Relaxed point defects in MgZn2O3 (Immm)

Each is one defect in a periodic cell, named by the atoms that it adds and removes. Nearby atoms may have rearranged, and its site needn't be the most stable one. Unless it was free, the lattice is the bulk crystal's, which may come from another functional.

Mg in place of one O atom (Mg17O47Zn32, charge +4), relaxed in r2SCAN:
96
Lattice="6.0145 0 -8.4901 6.0145 0 8.4901 6.0145 -9.0055 0" pbc="T T T"
O 9.098 -3.027 -6.451
Zn 10.51 -7.515 -6.358
O 9.04 -5.979 -6.356
O 12.043 -8.993 -6.344
Zn 7.504 -1.464 -6.342
Zn 9.023 -2.995 -4.38
O 10.52 -7.554 -4.256
Zn 9.037 -6.06 -4.29
O 7.529 -4.451 -4.309
Zn 5.993 -3 -4.292
O 4.49 -1.523 -4.277
O 13.526 -7.557 -4.216
Zn 12.003 -6.073 -4.21
O 10.521 -4.436 -4.244
O 7.526 -1.543 -4.209
Mg 6.015 -0.009 -4.235
Mg 9.004 -0.013 -4.223
Mg 7.481 -4.58 -2.35
O 9 -9.001 -2.159
Zn 7.516 -7.493 -2.176
O 8.977 -5.996 -2.157
O 12.016 -5.995 -2.151
Zn 4.47 -1.454 -2.176
O 5.983 -0.033 -2.151
Zn 10.525 -7.529 -2.141
Zn 13.515 -7.531 -2.124
O 6.029 -5.96 -2.115
Mg 10.488 -4.609 -2.126
Mg 13.521 -4.557 -2.107
Zn 7.505 -1.51 -2.08
Zn 10.589 -1.389 -2.13
O 9.035 -0.064 -2.138
O 6.029 -3.109 -1.989
O 11.907 -3.033 -1.993
O 8.768 -3.272 -1.557
Zn 5.396 -2.963 -0.116
Mg 8.992 -8.97 -0.008
Mg 11.992 -8.986 -0.008
Mg 15.016 -8.986 0.003
Mg 6.046 -8.943 0.007
O 10.515 -7.599 0.001
O 16.521 -7.56 -0.008
O 13.52 -7.515 -0.003
O 7.511 -7.422 -0.004
Zn 9.101 -6.175 -0.013
Zn 5.902 -6.129 -0.003
Zn 12.069 -6.086 -0.003
Zn 15.004 -6.066 -0.006
O 10.541 -4.81 0.012
O 4.48 -4.669 -0.033
O 13.559 -4.533 -0.001
Zn 2.909 -2.972 -0.008
Zn 10.013 -3.019 -0.032
Zn 12.356 -2.951 0.016
O 1.519 -1.374 -0.001
O 4.396 -1.367 0
O 7.461 -1.262 0.004
O 10.599 -1.275 0.007
Mg 7.722 -3.091 0.19
O 6.26 -3.234 1.648
O 8.968 -3.179 1.773
O 12.006 -3.038 2.032
Zn 10.517 -7.514 2.136
Zn 13.529 -7.503 2.118
O 6.041 -5.98 2.12
O 8.987 -5.992 2.142
Mg 4.545 -4.55 2.093
Mg 10.528 -4.586 2.134
Mg 13.543 -4.547 2.112
Zn 4.442 -1.425 2.125
Zn 7.477 -1.431 2.135
Zn 10.545 -1.446 2.133
O 5.955 -0.044 2.149
O 9.016 -0.027 2.14
O 8.981 -8.996 2.152
Zn 7.508 -7.506 2.172
O 12.034 -6.003 2.152
Mg 7.534 -4.62 2.391
Mg 12.025 -9.004 4.233
Mg 15.022 -9.003 4.225
O 13.522 -7.554 4.21
Zn 12.013 -6.067 4.209
O 10.504 -4.475 4.226
O 7.494 -1.543 4.208
O 10.52 -7.564 4.258
Zn 9.034 -6.083 4.282
O 7.488 -4.439 4.323
Zn 9.022 -3.001 4.302
O 4.507 -1.535 4.255
Zn 5.991 -2.996 4.389
O 12.069 -8.986 6.344
O 9.009 -6.002 6.34
Mg 10.495 -4.564 6.33
Zn 10.507 -7.509 6.358
O 9.007 -3.03 6.419
Zn 7.538 -1.465 6.352

Mg in place of one O atom (Mg17O47Zn32, charge -2), loosely relaxed in r2SCAN:
96
Lattice="6.0145 0 -8.4901 6.0145 0 8.4901 6.0145 -9.0055 0" pbc="T T T"
Mg 10.447 -4.503 -6.454
O 6.019 -0.132 -6.476
O 8.824 -5.872 -6.391
Zn 7.515 -1.464 -6.351
O 8.995 -3.001 -6.347
Zn 10.146 -7.362 -5.942
Zn 12.034 -6.135 -4.81
O 10.524 -4.544 -4.294
Zn 9.029 -3.006 -4.284
Mg 12.026 -8.972 -4.225
O 7.502 -4.485 -4.237
Zn 6.004 -2.957 -4.248
O 4.514 -1.469 -4.24
O 7.512 -1.47 -4.24
Zn 8.983 -5.978 -4.146
Mg 9.08 -0.063 -4.14
O 10.38 -7.689 -3.968
O 13.669 -7.686 -3.976
Mg 7.554 -4.428 -2.166
O 12.028 -3.075 -2.167
O 9.07 -3.04 -2.227
Zn 10.528 -1.567 -2.171
Zn 7.481 -7.496 -2.063
O 12.032 -5.979 -2.052
O 6.015 -5.873 -2.122
O 8.985 -5.94 -2.075
Mg 10.558 -4.556 -2.148
Mg 13.501 -4.553 -2.148
O 6.013 -2.992 -2.122
Zn 4.499 -1.474 -2.121
Zn 7.531 -1.477 -2.126
O 2.959 -0.1 -2.075
O 9.068 -0.099 -2.078
O 6.016 -0.046 -2.071
Zn 10.55 -7.469 -2.04
Zn 13.514 -7.473 -2.043
Mg 12.032 -0.248 -0.168
O 7.504 -7.759 -0.081
O 16.555 -7.762 -0.089
Zn 6.02 -5.383 -0.073
O 4.342 -4.251 -0.112
O 7.691 -4.249 -0.115
Mg 12.031 -8.969 0.006
O 10.512 -7.541 0.013
O 13.551 -7.542 0.013
Zn 15.16 -6.051 0.033
Zn 8.906 -6.046 0.034
Zn 12.042 -5.982 0.004
O 10.551 -4.506 -0.011
O 13.512 -4.5 -0.011
Zn 12.032 -3.075 -0.007
Zn 2.92 -2.946 -0.036
Zn 9.118 -2.949 -0.036
Zn 6.019 -2.824 -0.007
O 1.512 -1.56 -0.013
O 10.522 -1.559 -0.014
O 4.521 -1.4 0.042
O 7.512 -1.401 0.042
Mg 3.002 -0.018 0.015
Mg 9.029 -0.02 0.017
Mg 6.007 -7.238 1.185
Mg 7.596 -4.501 2.037
O 12.03 -8.981 2.131
Zn 10.59 -7.466 2.122
Zn 13.472 -7.466 2.125
O 9.216 -5.875 2.099
O 12.03 -5.949 2.141
Mg 10.572 -4.454 2.118
Mg 13.485 -4.451 2.12
O 6.013 -3.072 2.1
O 9.05 -3.003 2.143
O 12.027 -3.041 2.136
Zn 4.507 -1.51 2.128
Zn 7.525 -1.509 2.131
Zn 10.533 -1.458 2.134
O 9.06 -8.987 2.174
O 15 -8.987 2.176
Zn 7.894 -7.368 2.532
O 7.513 -4.545 4.196
Zn 6.013 -3.07 4.21
Zn 9.016 -3.004 4.207
O 4.542 -1.482 4.205
O 7.486 -1.482 4.206
Mg 6.014 -0.008 4.24
O 10.546 -7.541 4.295
O 13.509 -7.54 4.296
Zn 9.05 -5.981 4.343
Zn 12.026 -5.998 4.269
O 10.537 -4.488 4.254
Mg 8.959 -0.064 4.354
Mg 10.49 -4.43 6.329
O 8.976 -3.041 6.263
Zn 7.514 -1.573 6.317
O 6.017 -0.094 6.299
Zn 10.566 -7.495 6.423
O 9.056 -5.941 6.415

Mg in place of one O atom (Mg17O47Zn32, charge +3, atomic moments summing to 0.5 μB), loosely relaxed in r2SCAN:
96
Lattice="6.0145 0 -8.4901 6.0145 0 8.4901 6.0145 -9.0055 0" pbc="T T T"
Zn 10.524 -7.509 -6.369
O 9.069 -3.036 -6.432
O 12.052 -9.003 -6.339
O 9.028 -5.98 -6.346
Zn 7.521 -1.474 -6.343
O 10.517 -7.563 -4.254
Zn 9.029 -6.066 -4.283
O 7.521 -4.456 -4.287
Zn 5.998 -3.002 -4.277
Zn 9.017 -2.999 -4.333
O 4.491 -1.52 -4.278
O 13.526 -7.563 -4.215
Zn 12 -6.079 -4.213
O 10.521 -4.439 -4.241
O 7.523 -1.535 -4.207
Mg 6.014 -0.01 -4.233
Mg 9.007 -0.01 -4.226
Mg 7.488 -4.585 -2.301
Zn 7.519 -7.505 -2.172
O 6.015 -5.976 -2.161
O 8.984 -5.997 -2.174
O 12.015 -5.991 -2.156
Zn 4.471 -1.461 -2.173
O 2.987 -0.006 -2.162
Zn 10.512 -7.522 -2.129
Zn 13.515 -7.526 -2.123
Mg 10.493 -4.595 -2.136
Mg 13.518 -4.551 -2.116
Zn 7.51 -1.507 -2.083
Zn 10.57 -1.399 -2.138
O 5.981 -0.029 -2.142
O 9.031 -0.04 -2.131
O 6.021 -3.098 -1.997
O 11.934 -3.033 -2.007
O 8.854 -3.184 -1.692
Zn 5.432 -2.96 -0.083
Mg 8.999 -8.977 -0.005
Mg 11.997 -8.997 -0.006
Mg 15.011 -8.991 0.002
Mg 6.043 -8.941 0.005
O 10.501 -7.571 -0.001
O 7.518 -7.506 -0.003
O 13.518 -7.529 -0.002
O 16.551 -7.518 -0.005
Zn 9.011 -6.099 -0.002
Zn 12.049 -6.088 -0.003
Zn 15.022 -6.072 -0.003
Zn 6.015 -6.032 -0.006
O 10.542 -4.77 0.005
O 4.455 -4.632 -0.022
O 13.551 -4.549 -0.001
Zn 2.918 -2.991 -0.005
Zn 9.982 -2.985 -0.044
Zn 12.351 -2.968 0.013
O 1.521 -1.401 0
O 4.409 -1.377 -0.002
O 7.459 -1.347 0
O 10.593 -1.265 0.008
Mg 7.728 -3.219 0.159
O 6.179 -3.16 1.779
O 8.964 -3.156 1.786
O 12.001 -3.038 2.033
Zn 10.512 -7.514 2.127
Zn 13.524 -7.507 2.119
Mg 10.519 -4.579 2.131
Mg 4.531 -4.548 2.109
Mg 13.536 -4.548 2.121
Zn 4.459 -1.453 2.13
Zn 7.485 -1.455 2.117
Zn 10.547 -1.442 2.134
O 5.963 -0.036 2.139
O 9.014 -0.023 2.129
Zn 7.516 -7.524 2.165
O 6.026 -5.99 2.155
O 8.993 -6.002 2.172
O 12.029 -5.995 2.152
O 2.981 -0.004 2.156
Mg 7.516 -4.627 2.351
O 13.523 -7.562 4.209
Zn 12.009 -6.071 4.208
O 10.502 -4.467 4.224
O 7.503 -1.534 4.206
Mg 6.01 0.001 4.23
Mg 9.009 0 4.221
O 10.517 -7.569 4.255
Zn 9.033 -6.082 4.28
O 7.494 -4.444 4.302
Zn 6.001 -2.995 4.339
Zn 9.02 -3 4.295
O 4.507 -1.53 4.256
O 12.065 -8.997 6.338
O 9.005 -5.993 6.336
Mg 10.495 -4.56 6.334
Zn 10.521 -7.501 6.369
O 9.008 -3.035 6.414
Zn 7.532 -1.473 6.352

Mg in place of one O atom (Mg17O47Zn32, charge -1, atomic moments summing to 0.7 μB), loosely relaxed in r2SCAN:
96
Lattice="6.0145 0 -8.4901 6.0145 0 8.4901 6.0145 -9.0055 0" pbc="T T T"
O 6.015 -0.111 -6.455
O 8.82 -5.86 -6.376
Mg 10.422 -4.492 -6.406
O 8.995 -2.998 -6.351
Zn 7.513 -1.462 -6.359
Zn 10.104 -7.356 -6.005
Zn 12.029 -6.116 -4.748
O 10.521 -4.542 -4.282
Zn 9.019 -2.993 -4.269
Mg 12.029 -8.992 -4.235
O 7.498 -4.475 -4.23
Zn 6.004 -2.957 -4.233
O 4.512 -1.468 -4.232
O 7.515 -1.472 -4.23
Zn 8.974 -5.969 -4.148
Mg 9.067 -0.054 -4.149
O 13.625 -7.662 -4.016
O 10.439 -7.649 -4.036
Mg 10.558 -4.549 -2.15
Mg 13.501 -4.547 -2.151
Mg 7.561 -4.433 -2.163
O 12.029 -3.068 -2.163
O 9.053 -3.043 -2.184
Zn 10.524 -1.566 -2.163
Zn 7.5 -7.51 -2.086
Zn 10.549 -7.484 -2.07
Zn 13.506 -7.48 -2.062
O 12.029 -5.981 -2.071
O 6.016 -5.89 -2.135
O 8.991 -5.945 -2.083
O 6.016 -3.016 -2.086
Zn 4.505 -1.478 -2.114
Zn 7.526 -1.48 -2.12
O 2.975 -0.065 -2.09
O 9.059 -0.073 -2.085
O 6.012 -0.045 -2.076
Zn 6.006 -5.466 -0.191
Mg 12.032 -0.237 -0.179
O 7.494 -7.695 -0.076
O 16.572 -7.702 -0.074
O 4.388 -4.343 -0.051
Mg 12.029 -8.981 0.002
O 10.515 -7.547 0.013
O 13.545 -7.549 0.016
Zn 8.978 -6.048 0.025
Zn 12.034 -5.984 -0.015
Zn 15.08 -6.045 0.03
O 10.543 -4.499 -0.016
O 13.518 -4.496 -0.015
O 7.643 -4.356 -0.049
Zn 12.033 -3.061 -0.011
Zn 2.947 -2.964 -0.033
Zn 9.086 -2.971 -0.027
Zn 6.023 -2.839 0.017
O 1.519 -1.539 -0.022
O 10.516 -1.543 -0.021
O 4.513 -1.424 0.037
O 7.522 -1.429 0.035
Mg 2.994 -0.008 0.013
Mg 9.037 -0.012 0.011
Mg 6.022 -7.269 1.227
Zn 10.605 -7.471 2.121
Zn 13.449 -7.47 2.129
O 9.223 -5.863 2.107
O 12.029 -5.945 2.135
Mg 7.622 -4.495 2.09
Mg 10.58 -4.444 2.119
Mg 13.477 -4.441 2.123
O 6.017 -3.119 2.097
O 9.049 -3 2.136
O 12.028 -3.024 2.132
Zn 4.497 -1.51 2.13
Zn 7.528 -1.509 2.131
Zn 10.534 -1.463 2.125
O 6.013 0 2.128
O 9.054 -8.985 2.166
O 15.002 -8.991 2.163
Zn 7.936 -7.349 2.513
O 7.526 -4.533 4.213
Zn 6.012 -3.054 4.215
Zn 9.02 -2.989 4.219
O 4.532 -1.486 4.214
O 7.497 -1.481 4.213
Mg 6.014 -0.013 4.241
O 10.539 -7.538 4.279
O 13.519 -7.54 4.277
Zn 9.061 -5.969 4.346
Zn 12.024 -5.995 4.256
O 10.539 -4.476 4.26
Mg 8.981 -0.05 4.335
Mg 10.483 -4.431 6.328
O 8.993 -3.036 6.304
Zn 7.519 -1.566 6.319
O 6.018 -0.076 6.298
Zn 10.546 -7.51 6.406
O 9.054 -5.942 6.413

Zn in place of one O atom (Mg16O47Zn33, charge +2), relaxed in r2SCAN:
96
Lattice="6.0145 0 -8.4901 6.0145 0 8.4901 6.0145 -9.0055 0" pbc="T T T"
O 12.031 -8.988 -6.365
O 9.041 -5.982 -6.403
O 9.041 -3.031 -6.403
Zn 7.514 -1.502 -6.371
Zn 10.51 -7.525 -6.347
O 7.519 -4.509 -4.372
Zn 9.047 -6.038 -4.3
Zn 5.996 -2.983 -4.298
Zn 9.047 -2.983 -4.296
O 7.52 -1.487 -4.261
O 10.526 -7.547 -4.245
O 13.535 -7.531 -4.226
Zn 12.012 -6.039 -4.194
O 10.53 -4.51 -4.246
O 4.512 -1.471 -4.25
Mg 6.027 -0.005 -4.245
Mg 9.01 -0.006 -4.245
Mg 7.516 -4.507 -2.45
O 9.014 -8.99 -2.127
Zn 7.518 -7.485 -2.134
Zn 10.529 -7.526 -2.144
Zn 13.529 -7.51 -2.116
O 6.042 -5.951 -2.125
O 12.004 -5.982 -2.091
O 8.99 -5.947 -2.12
Mg 4.526 -4.506 -2.117
Mg 10.507 -4.503 -2.115
Mg 13.531 -4.506 -2.089
O 6.042 -3.061 -2.122
O 8.988 -3.061 -2.119
O 12.005 -3.028 -2.092
Zn 4.488 -1.484 -2.148
Zn 7.513 -1.521 -2.13
Zn 10.536 -1.481 -2.145
O 6.011 -0.02 -2.125
O 9.017 -0.02 -2.126
Mg 12.039 -8.985 -0.001
Mg 15.025 -8.985 -0.001
O 10.549 -7.579 -0.002
O 16.518 -7.58 -0.001
O 7.518 -7.513 -0.001
O 13.531 -7.549 -0.001
Zn 5.846 -6.174 -0.003
Zn 9.194 -6.174 -0.003
Zn 12.056 -6.01 -0.002
Zn 15.014 -6.017 -0.002
O 4.554 -4.5 -0.003
Zn 7.517 -4.49 -0.001
O 10.481 -4.495 -0.002
O 13.538 -4.501 -0.002
Zn 2.982 -2.98 -0.003
Zn 12.062 -2.984 -0.003
Zn 5.848 -2.826 -0.005
Zn 9.192 -2.821 -0.004
O 1.504 -1.453 -0.001
O 7.517 -1.488 -0.002
O 4.489 -1.422 -0.002
O 10.55 -1.422 -0.003
Mg 0.013 -0.017 -0.001
Mg 2.996 -0.018 -0.001
O 9.014 -8.991 2.125
Zn 7.519 -7.486 2.133
Zn 10.53 -7.528 2.139
Zn 13.528 -7.511 2.115
O 6.043 -5.95 2.119
O 12.004 -5.982 2.087
O 8.989 -5.948 2.115
Mg 4.526 -4.506 2.111
Mg 10.507 -4.504 2.11
Mg 13.531 -4.506 2.085
O 6.043 -3.062 2.116
O 8.988 -3.06 2.112
O 12.005 -3.029 2.087
Zn 4.489 -1.485 2.144
Zn 7.514 -1.522 2.128
Zn 10.536 -1.481 2.138
O 6.012 -0.022 2.124
O 9.017 -0.02 2.124
Mg 7.517 -4.507 2.447
O 10.525 -7.547 4.241
O 13.535 -7.531 4.225
Zn 12.012 -6.04 4.19
O 10.529 -4.51 4.241
O 4.511 -1.471 4.244
Mg 6.027 -0.006 4.243
Mg 9.01 -0.006 4.243
Zn 9.047 -6.038 4.295
Zn 5.996 -2.982 4.293
Zn 9.047 -2.983 4.291
O 7.521 -1.487 4.259
O 7.52 -4.508 4.368
Zn 10.511 -7.525 6.344
O 12.031 -8.988 6.363
O 9.042 -5.982 6.399
O 9.042 -3.031 6.397
Zn 7.516 -1.502 6.369

Zn in place of one O atom (Mg16O47Zn33, charge +4), loosely relaxed in r2SCAN:
96
Lattice="6.0145 0 -8.4901 6.0145 0 8.4901 6.0145 -9.0055 0" pbc="T T T"
O 9.025 -5.865 -6.383
Mg 10.39 -4.348 -6.366
O 8.985 -2.98 -6.369
Zn 7.512 -1.525 -6.368
O 6.014 -0.08 -6.335
Zn 9.948 -7.511 -6.129
O 10.557 -7.511 -4.271
O 13.5 -7.514 -4.273
O 10.569 -4.58 -4.307
O 7.519 -4.47 -4.259
Zn 8.973 -5.933 -4.184
Zn 6.006 -2.96 -4.234
Zn 9.005 -2.964 -4.245
O 4.504 -1.445 -4.203
O 7.521 -1.45 -4.204
Mg 9.056 -0.071 -4.173
Mg 6.014 -0.014 -4.222
Zn 12.032 -6.017 -4.112
Zn 7.527 -7.496 -2.186
O 6.015 -5.969 -2.204
Mg 7.544 -4.45 -2.176
O 8.996 -8.957 -2.098
O 12.029 -8.966 -2.109
O 15.062 -8.959 -2.098
Zn 10.518 -7.505 -2.067
Zn 13.54 -7.507 -2.071
O 9.001 -5.978 -2.107
O 12.03 -5.986 -2.09
Mg 10.532 -4.502 -2.113
Mg 13.528 -4.502 -2.112
O 6.014 -3.054 -2.103
O 9.034 -3.051 -2.142
O 12.03 -3.055 -2.142
Zn 10.526 -1.554 -2.145
Zn 4.523 -1.507 -2.114
Zn 7.503 -1.509 -2.115
Zn 6.017 -5.759 -0.294
Zn 9.06 -5.972 -0.013
Zn 12.036 -5.984 -0.009
Zn 15.008 -5.973 -0.011
O 4.525 -4.522 0.042
O 7.511 -4.522 0.041
O 10.522 -4.486 -0.005
O 13.541 -4.485 -0.004
Zn 2.983 -2.966 -0.025
Zn 9.048 -2.966 -0.03
Zn 12.026 -3.024 -0.019
Zn 6.017 -2.934 -0.007
O 1.511 -1.467 -0.04
O 4.512 -1.482 -0.015
O 7.519 -1.481 -0.015
O 10.518 -1.466 -0.041
Mg 3.023 -0.034 -0.001
Mg 6.015 -0.009 -0.011
Mg 9.007 -0.034 -0.001
O 7.454 -7.494 0.136
O 10.504 -7.536 0.059
O 13.558 -7.537 0.058
O 16.608 -7.497 0.138
Zn 6.018 -7.361 1.441
Zn 10.666 -7.497 2.114
Zn 13.39 -7.498 2.115
O 9.018 -5.864 2.107
O 12.029 -5.935 2.116
Mg 10.55 -4.459 2.114
Mg 13.508 -4.459 2.114
Mg 7.655 -4.348 2.124
O 6.015 -3.136 2.115
O 9.059 -2.978 2.12
O 12.028 -3.004 2.117
Zn 4.53 -1.527 2.126
Zn 7.497 -1.526 2.128
Zn 10.528 -1.523 2.124
O 3.056 -0.098 2.123
O 6.013 -0.054 2.123
O 8.971 -0.094 2.124
Zn 8.099 -7.512 2.362
O 10.493 -7.533 4.178
O 13.563 -7.533 4.179
Zn 12.03 -5.971 4.212
O 7.479 -4.577 4.183
O 10.519 -4.475 4.232
Zn 9.04 -2.96 4.246
Mg 6.014 -0.019 4.247
Zn 9.065 -5.938 4.309
Zn 6.017 -3.011 4.251
O 4.523 -1.497 4.258
O 7.506 -1.494 4.261
Mg 8.986 -0.067 4.318
O 12.03 -8.946 6.336
Zn 10.519 -7.498 6.306
Mg 10.499 -4.451 6.316
O 9.043 -5.981 6.385
O 9.012 -3.051 6.351
Zn 7.521 -1.554 6.35
Mg 6.015 -0.182 8.32

Zn in place of one O atom (Mg16O47Zn33, charge -2), loosely relaxed in r2SCAN:
96
Lattice="6.0145 0 -8.4901 6.0145 0 8.4901 6.0145 -9.0055 0" pbc="T T T"
O 9.029 -5.977 -6.372
O 9.032 -3.028 -6.372
Zn 7.518 -1.502 -6.363
O 6.002 -0.02 -6.368
Zn 10.537 -7.499 -6.349
O 7.521 -4.507 -4.378
Zn 9.047 -6.031 -4.313
Zn 5.991 -2.981 -4.32
Zn 9.047 -2.985 -4.316
O 7.52 -1.444 -4.26
O 10.524 -7.583 -4.249
O 13.533 -7.569 -4.232
Zn 12.008 -6.032 -4.18
O 10.528 -4.509 -4.246
O 4.51 -1.421 -4.248
Mg 6.027 -0.002 -4.246
Mg 9.008 -0.005 -4.246
Mg 7.514 -4.509 -2.419
O 6.006 -5.993 -2.294
O 9.026 -5.989 -2.282
O 6.007 -3.023 -2.297
O 9.025 -3.027 -2.287
Zn 10.51 -7.506 -2.15
Zn 4.531 -1.506 -2.155
Zn 10.501 -1.503 -2.151
O 12.02 -8.984 -2.125
O 15.042 -8.986 -2.125
Zn 7.518 -7.482 -2.086
Zn 13.534 -7.505 -2.126
O 12.017 -5.979 -2.121
Mg 4.549 -4.505 -2.098
Mg 10.486 -4.505 -2.098
Mg 13.53 -4.502 -2.088
O 12.014 -3.026 -2.122
Zn 7.519 -1.54 -2.079
O 3.018 -0.025 -2.125
Mg 12.021 -8.93 -0.001
Mg 15.041 -8.931 -0.001
O 7.517 -7.808 -0.003
O 10.493 -7.555 -0.002
O 16.569 -7.556 -0.004
O 13.53 -7.46 -0.001
Zn 5.99 -6.135 -0.009
Zn 9.046 -6.132 -0.002
Zn 12.038 -5.992 -0.004
Zn 15.02 -5.993 -0.001
O 4.348 -4.503 -0.002
Zn 7.507 -4.495 -0.001
O 10.681 -4.503 -0.001
O 13.53 -4.498 -0.002
Zn 2.997 -3.009 -0.001
Zn 12.032 -3.011 -0.003
Zn 5.983 -2.871 -0.014
Zn 9.062 -2.882 0.011
O 1.5 -1.545 -0.001
O 4.542 -1.447 -0.004
O 10.492 -1.448 -0.001
O 7.516 -1.198 -0.002
Mg 3.014 -0.076 -0.001
Mg 12.019 -0.075 -0.002
O 12.02 -8.986 2.122
O 15.042 -8.982 2.122
Zn 7.521 -7.477 2.079
Zn 10.51 -7.507 2.146
Zn 13.532 -7.504 2.125
O 12.018 -5.979 2.116
Mg 4.55 -4.505 2.094
Mg 10.487 -4.505 2.096
Mg 13.531 -4.502 2.085
O 12.016 -3.025 2.116
Zn 4.532 -1.51 2.143
Zn 7.517 -1.538 2.077
Zn 10.502 -1.499 2.149
O 3.018 -0.027 2.123
O 6.011 -5.987 2.281
O 9.031 -5.991 2.289
O 6.012 -3.027 2.284
O 9.03 -3.022 2.292
Mg 7.525 -4.509 2.417
O 10.524 -7.591 4.243
O 13.534 -7.569 4.229
Zn 12.006 -6.032 4.172
O 10.528 -4.507 4.244
O 4.51 -1.429 4.242
Mg 6.026 -0.005 4.243
Mg 9.008 -0.003 4.243
Zn 9.049 -6.033 4.312
Zn 5.992 -2.984 4.312
Zn 9.049 -2.983 4.317
O 7.518 -1.444 4.258
O 7.516 -4.506 4.376
Zn 10.534 -7.504 6.339
O 9.029 -5.977 6.368
O 9.032 -3.028 6.371
Zn 7.517 -1.503 6.361
O 6.002 -0.024 6.365

Zn in place of one O atom (Mg16O47Zn33, charge -4), loosely relaxed in r2SCAN:
96
Lattice="6.0145 0 -8.4901 6.0145 0 8.4901 6.0145 -9.0055 0" pbc="T T T"
O 8.851 -5.881 -6.368
Mg 10.422 -4.389 -6.368
O 8.966 -2.997 -6.373
Zn 7.523 -1.59 -6.369
O 6.016 -0.35 -6.365
Zn 10.471 -7.717 -6.347
Zn 9.149 -6.041 -4.308
Mg 12.031 -8.971 -4.236
Zn 12.024 -5.988 -4.172
O 7.485 -4.51 -4.234
O 10.386 -4.334 -4.174
Zn 6.016 -3.009 -4.24
Zn 8.967 -2.958 -4.218
O 4.516 -1.502 -4.225
O 7.515 -1.502 -4.227
Mg 9.053 -0.05 -4.204
O 10.4 -7.686 -4.027
O 13.656 -7.685 -4.027
Zn 7.549 -7.506 -2.191
O 12.029 -5.916 -2.151
Zn 10.492 -7.503 -2.071
Zn 13.566 -7.501 -2.068
O 6.015 -5.915 -2.112
O 9.024 -5.931 -2.131
Mg 7.544 -4.49 -2.146
Mg 10.501 -4.489 -2.111
O 6.014 -3.04 -2.117
O 9.024 -3.01 -2.127
O 12.029 -3.038 -2.135
Zn 4.533 -1.516 -2.103
Zn 7.498 -1.516 -2.104
Zn 10.545 -1.517 -2.146
O 3.01 -0.126 -2.127
O 9.021 -0.126 -2.127
O 6.016 -0.045 -2.089
O 7.642 -7.678 -0.239
O 16.423 -7.681 -0.239
Zn 6.022 -6.017 -0.097
O 4.366 -4.336 -0.079
O 7.662 -4.334 -0.082
Mg 6.016 -8.965 -0.004
Mg 12.029 -9.001 0
O 10.544 -7.545 -0.033
O 13.517 -7.547 -0.031
Zn 12.034 -6.004 -0.016
O 10.558 -4.513 -0.022
O 13.498 -4.512 -0.023
Zn 6.013 -3.067 0.013
Zn 2.949 -2.96 -0.037
Zn 9.075 -2.956 -0.034
Zn 12.025 -3.006 -0.017
O 1.501 -1.498 -0.025
O 10.529 -1.499 -0.024
O 4.533 -1.433 0.022
O 7.497 -1.433 0.023
Mg 3.035 -0.045 -0.05
Mg 8.997 -0.044 -0.049
Zn 8.888 -6.034 0.058
Zn 15.185 -6.046 0.065
O 12.029 -8.922 2.117
Zn 7.577 -7.714 2.132
Zn 10.522 -7.449 2.115
Zn 13.538 -7.449 2.118
Zn 6.014 -6.165 2.116
O 12.03 -5.978 2.118
O 9.193 -5.883 2.12
Mg 10.573 -4.502 2.118
Mg 13.485 -4.501 2.114
Mg 7.619 -4.393 2.119
O 12.029 -3.14 2.116
O 9.075 -3 2.115
O 6.015 -2.901 2.117
Zn 10.522 -1.592 2.121
Zn 4.532 -1.472 2.113
Zn 7.496 -1.471 2.115
O 3.066 -0.021 2.116
O 8.964 -0.02 2.119
Mg 12.029 -9.001 4.233
Zn 8.888 -6.043 4.18
Zn 12.027 -6 4.245
Zn 6.016 -3.05 4.222
O 4.536 -1.436 4.21
O 7.494 -1.436 4.21
O 10.545 -7.548 4.267
O 13.513 -7.548 4.267
O 10.558 -4.511 4.257
O 7.659 -4.337 4.315
Zn 9.078 -2.96 4.273
Mg 8.991 -0.052 4.288
Zn 10.491 -7.506 6.298
Mg 10.499 -4.491 6.346
Zn 7.498 -1.517 6.345
O 6.015 -0.05 6.323
O 9.019 -5.934 6.361
Mg 7.543 -4.491 6.38
O 9.02 -3.011 6.361
